Relaxed structures from a DFT study of Hf(OMe)4 adsorbed on amorphous Al2O3 with 7.2 OH per nm²

They can include metastable forms and reference structures, such as a clean host or a free molecule. Learned potentials proposed many of the starting structures, and made any amorphous part.

A slab (Al36C4H26HfO65), relaxed in r2SCAN+rVV10 with the first 52 atoms held:
132
Lattice="10.3634 0 0 -0.0736 10.699 0 0 0 36" pbc="T T F"
H 0.559 4.656 5
H 9.607 0.713 5.199
H 5.632 10.403 5.731
O 0.467 5.129 5.829
O 9.748 10.666 5.761
H 9.216 6.821 6.071
O 5.081 10.394 6.52
H 5.85 3.325 6.611
H 1.074 0.032 6.696
O 8.667 6.339 6.703
O 9.895 2.857 6.856
O 7.309 9.059 6.923
O 7.394 1.112 7.008
O 5.21 2.731 7.013
O 2.407 3.369 7.13
Al 9.449 4.684 7.081
Al 1.776 5.05 7.104
O 2.843 6.349 7.106
Al 8.641 10.293 7.097
O 1.708 0.529 7.281
Al 1.059 2.227 7.485
Al 5.694 1.061 7.626
O 7.882 4.029 7.639
O 9.609 8.793 7.656
Al 8.473 2.212 7.85
Al 5.698 9.097 7.78
Al 8.071 7.673 7.858
O 3.776 9.044 8.201
Al 3.864 3.176 8.336
O 0.419 4.942 8.326
O 9.387 0.712 8.424
Al 3.141 7.388 8.432
O 4.031 1.361 8.509
O 6.329 7.542 8.528
Al 2.936 10.63 8.5
O 5.972 10.427 8.972
Al 6.879 4.149 9.114
O 0.801 2.328 9.245
O 5.134 4.168 9.174
Al 10.305 8.272 9.16
O 1.593 7.613 9.329
O 9.011 7.104 9.36
O 7.605 2.534 9.503
O 2.728 4.054 9.619
Al 0.226 0.58 9.739
O 4.096 6.629 9.674
Al 0.954 4.024 9.782
O 1.936 10.629 9.955
O 7.274 5.504 10.122
Al 5.875 6.843 10.183
O 9.971 9.604 10.252
Al 4.009 4.947 10.604
Al 5.911 10.123 10.644
Al 8.879 5.934 10.679
O 10.003 4.524 10.878
Al 8.046 1.822 11.085
Al 2.044 7.209 11.098
O 9.738 1.267 11.217
O 6.385 8.455 11.221
O 4.418 10.553 11.5
O 6.884 0.592 11.585
O 5.266 5.968 11.613
O 0.303 7.434 11.599
O 4.58 3.554 11.745
O 2.526 5.63 11.711
Al 2.588 10.37 11.668
Al 10.139 9.135 11.882
O 2.791 8.521 12.038
O 2.337 1.422 12.3
O 7.744 3.117 12.26
O 8.578 5.94 12.458
O 0.942 10.207 12.519
Al 0.445 1.196 12.696
Al 3.559 2.547 12.747
Al 9.564 4.319 12.707
Al 6.068 3.35 12.778
Al 7.108 8.469 12.899
O 8.856 8.616 12.926
Al 5.424 0.236 13.032
O 0.125 2.862 13.242
Al 5.176 6.141 13.31
Al 9.962 6.99 13.26
O 0.458 5.432 13.405
O 5.122 1.916 13.493
Al 2.193 5.429 13.659
H 1.675 3.3 13.771
O 2.611 3.659 13.761
O 6.703 10 13.795
O 6.039 4.692 13.924
O 3.592 6.594 13.923
O 6.516 7.145 13.893
Al 2.889 8.326 13.903
O 3.954 9.98 13.892
O 9.62 0.767 14.072
O 1.065 7.912 14.093
O 8.751 4.231 14.449
Al 7.549 5.627 14.451
Al 9.316 2.499 14.654
Al 8.144 10.6 14.693
O 9.04 6.8 14.83
H 3.864 10.11 14.851
H 0.932 7.895 15.059
O 7.789 1.596 15.311
H 8.814 7.647 15.294
O 1.682 5.42 15.574
O 2.93 8.563 15.696
H 7.038 1.973 15.771
O 8.445 9.318 15.825
O 10.339 3.072 15.999
H 2.188 6.053 16.096
H 3.714 8.24 16.145
Hf 9.957 5.262 16.213
O 7.629 5.412 16.287
H 0.951 1.298 16.436
H 9.191 9.315 16.429
H 1.902 2.785 16.669
C 0.911 2.337 16.776
H 5.84 6.164 16.996
O -0.024 7.107 16.954
H 7.223 7.278 17.133
C 6.917 6.226 17.2
H 1.637 8.088 17.664
H 0.618 2.368 17.827
C 0.801 7.484 18.031
O 9.917 4.66 18.057
H 7.087 5.878 18.221
H 1.207 6.616 18.567
H 0.237 8.083 18.757
C 9.518 5.047 19.337
H 9.224 6.103 19.374
H 8.666 4.442 19.668
H -0.028 4.897 20.052

A slab (Al36C4H26HfO65), relaxed in r2SCAN+rVV10 with the first 52 atoms held:
132
Lattice="10.3634 0 0 -0.0736 10.699 0 0 0 36" pbc="T T F"
H 0.559 4.656 5
H 9.607 0.713 5.199
H 5.632 10.403 5.731
O 0.467 5.129 5.829
O 9.748 10.666 5.761
H 9.216 6.821 6.071
O 5.081 10.394 6.52
H 5.85 3.325 6.611
H 1.074 0.032 6.696
O 8.667 6.339 6.703
O 9.895 2.857 6.856
O 7.309 9.059 6.923
O 7.394 1.112 7.008
O 5.21 2.731 7.013
O 2.407 3.369 7.13
Al 9.449 4.684 7.081
Al 1.776 5.05 7.104
O 2.843 6.349 7.106
Al 8.641 10.293 7.097
O 1.708 0.529 7.281
Al 1.059 2.227 7.485
Al 5.694 1.061 7.626
O 7.882 4.029 7.639
O 9.609 8.793 7.656
Al 8.473 2.212 7.85
Al 5.698 9.097 7.78
Al 8.071 7.673 7.858
O 3.776 9.044 8.201
Al 3.864 3.176 8.336
O 0.419 4.942 8.326
O 9.387 0.712 8.424
Al 3.141 7.388 8.432
O 4.031 1.361 8.509
O 6.329 7.542 8.528
Al 2.936 10.63 8.5
O 5.972 10.427 8.972
Al 6.879 4.149 9.114
O 0.801 2.328 9.245
O 5.134 4.168 9.174
Al 10.305 8.272 9.16
O 1.593 7.613 9.329
O 9.011 7.104 9.36
O 7.605 2.534 9.503
O 2.728 4.054 9.619
Al 0.226 0.58 9.739
O 4.096 6.629 9.674
Al 0.954 4.024 9.782
O 1.936 10.629 9.955
O 7.274 5.504 10.122
Al 5.875 6.843 10.183
O 9.971 9.604 10.252
Al 4.009 4.947 10.604
Al 8.887 5.932 10.697
Al 5.921 10.134 10.659
O 10.058 4.55 10.958
Al 8.048 1.805 11.072
Al 1.98 7.266 11.08
O 9.784 1.35 11.21
O 6.347 8.427 11.184
O 7.063 0.457 11.515
O 4.411 10.526 11.543
O 2.466 5.647 11.566
O 5.229 5.955 11.613
O 0.267 7.438 11.685
Al 2.545 10.386 11.706
O 4.514 3.554 11.77
Al 10.063 9.137 11.895
O 2.736 8.518 12.067
O 7.624 3.085 12.19
O 2.291 1.426 12.322
O 8.611 5.929 12.504
O 0.866 10.213 12.545
Al 0.393 1.199 12.718
Al 3.471 2.592 12.816
Al 6.005 3.292 12.79
Al 9.673 4.368 12.812
Al 7.032 8.51 12.855
O 8.784 8.629 12.954
Al 5.155 0.156 13.178
Al 2.256 5.352 13.305
Al 5.122 6.119 13.312
O 0.286 2.91 13.359
O 5.026 1.88 13.507
O 0.54 5.516 13.547
Al 9.961 7.055 13.467
H 1.223 3.246 13.678
O 2.617 3.741 13.796
O 6.471 7.137 13.793
O 6.511 9.973 13.783
O 9.382 0.909 13.934
O 6.039 4.696 13.911
O 3.488 6.558 13.875
Al 2.803 8.323 13.928
O 3.63 10.034 13.951
Al 7.631 5.632 14.075
O 0.986 8.04 14.244
O 8.645 4.147 14.338
Al 7.977 10.65 14.614
Al 9.118 2.504 14.837
O 8.832 6.757 14.931
H 3.423 10.439 14.877
H 0.788 8.181 15.209
O 7.532 1.576 15.286
H 8.511 7.615 15.292
H 3.854 2.128 15.836
O 3.126 8.335 15.76
O 8.386 9.421 15.756
H 6.93 1.772 16.003
H 2.096 2.059 16.114
H 3.415 7.473 16.072
O 3.104 0.245 16.239
H 9.263 9.446 16.167
O 10.054 2.518 16.289
C 3.062 1.656 16.426
H 0.031 3.366 16.575
O 0.52 8.606 16.838
H 0.008 6.649 17.299
Hf 2.25 9.49 17.414
H 3.215 1.905 17.48
C 10.239 7.662 17.689
H 9.168 7.875 17.739
H 0.285 1.606 18.55
O 3.319 8.392 18.6
O 1.579 0.019 18.686
H 0.28 7.705 18.708
C 0.851 1.044 19.298
H 1.525 1.729 19.825
C 3.78 8.268 19.916
H 0.153 0.626 20.031
H 4.867 8.384 19.953
H 3.53 7.277 20.311
H 3.326 9.023 20.568

A slab (Al36H14O61), relaxed in r2SCAN+rVV10 with the first 52 atoms held:
111
Lattice="10.3634 0 0 -0.0736 10.699 0 0 0 29" pbc="T T F"
H 0.559 4.656 5
H 9.607 0.713 5.199
H 5.632 10.403 5.731
O 0.467 5.129 5.829
O 9.748 10.666 5.761
H 9.216 6.821 6.071
O 5.081 10.394 6.52
H 5.85 3.325 6.611
H 1.074 0.032 6.696
O 8.667 6.339 6.703
O 9.895 2.857 6.856
O 7.309 9.059 6.923
O 7.394 1.112 7.008
O 5.21 2.731 7.013
O 2.407 3.369 7.13
Al 9.449 4.684 7.081
Al 1.776 5.05 7.104
O 2.843 6.349 7.106
Al 8.641 10.293 7.097
O 1.708 0.529 7.281
Al 1.059 2.227 7.485
Al 5.694 1.061 7.626
O 7.882 4.029 7.639
O 9.609 8.793 7.656
Al 8.473 2.212 7.85
Al 5.698 9.097 7.78
Al 8.071 7.673 7.858
O 3.776 9.044 8.201
Al 3.864 3.176 8.336
O 0.419 4.942 8.326
O 9.387 0.712 8.424
Al 3.141 7.388 8.432
O 4.031 1.361 8.509
O 6.329 7.542 8.528
Al 2.936 10.63 8.5
O 5.972 10.427 8.972
Al 6.879 4.149 9.114
O 0.801 2.328 9.245
O 5.134 4.168 9.174
Al 10.305 8.272 9.16
O 1.593 7.613 9.329
O 9.011 7.104 9.36
O 7.605 2.534 9.503
O 2.728 4.054 9.619
Al 0.226 0.58 9.739
O 4.096 6.629 9.674
Al 0.954 4.024 9.782
O 1.936 10.629 9.955
O 7.274 5.504 10.122
Al 5.875 6.843 10.183
O 9.971 9.604 10.252
Al 4.009 4.947 10.604
Al 5.831 10.086 10.63
Al 8.899 5.943 10.696
Al 7.994 1.714 11.044
O 10.062 4.57 10.957
Al 2.009 7.174 11.141
O 9.717 1.303 11.17
O 6.341 8.433 11.183
O 6.87 0.481 11.549
O 4.355 10.545 11.508
O 2.522 5.591 11.555
O 5.287 5.922 11.595
O 0.279 7.451 11.711
Al 2.527 10.367 11.677
O 4.525 3.536 11.773
Al 10.094 9.141 11.896
O 2.739 8.529 12.074
O 2.264 1.463 12.291
O 7.607 2.8 12.433
O 8.675 5.974 12.502
O 0.881 10.245 12.523
Al 0.395 1.229 12.661
Al 3.455 2.592 12.782
Al 5.949 3.299 12.825
Al 9.914 4.515 12.832
Al 7.056 8.513 12.844
O 8.802 8.677 12.976
Al 5.288 0.213 13.059
O 0.086 2.885 13.259
Al 5.119 6.138 13.275
O 5.002 1.897 13.532
Al 9.994 7.114 13.497
O 0.636 5.614 13.636
O 9.329 0.815 13.801
O 6.495 7.135 13.755
O 6.562 9.968 13.786
H 1.667 3.311 13.933
O 2.594 3.667 13.934
O 6.047 4.706 13.898
O 3.558 6.611 13.906
Al 2.866 8.358 13.933
O 3.835 10.029 13.93
Al 8.695 2.518 13.96
Al 7.659 5.686 14.051
O 1.005 8.108 14.226
O 8.67 4.236 14.297
Al 2.245 5.439 14.29
Al 8.007 10.61 14.625
O 8.845 6.802 14.935
H 3.849 10.074 14.904
O 7.56 1.626 15.15
H 0.936 8.307 15.169
H 8.544 7.63 15.357
H 6.763 1.945 15.576
O 3.037 8.607 15.702
O 8.388 9.466 15.855
O 2.074 5.576 16.007
H 2.943 7.812 16.233
H 2.694 5.18 16.615
H 8.909 9.685 16.627
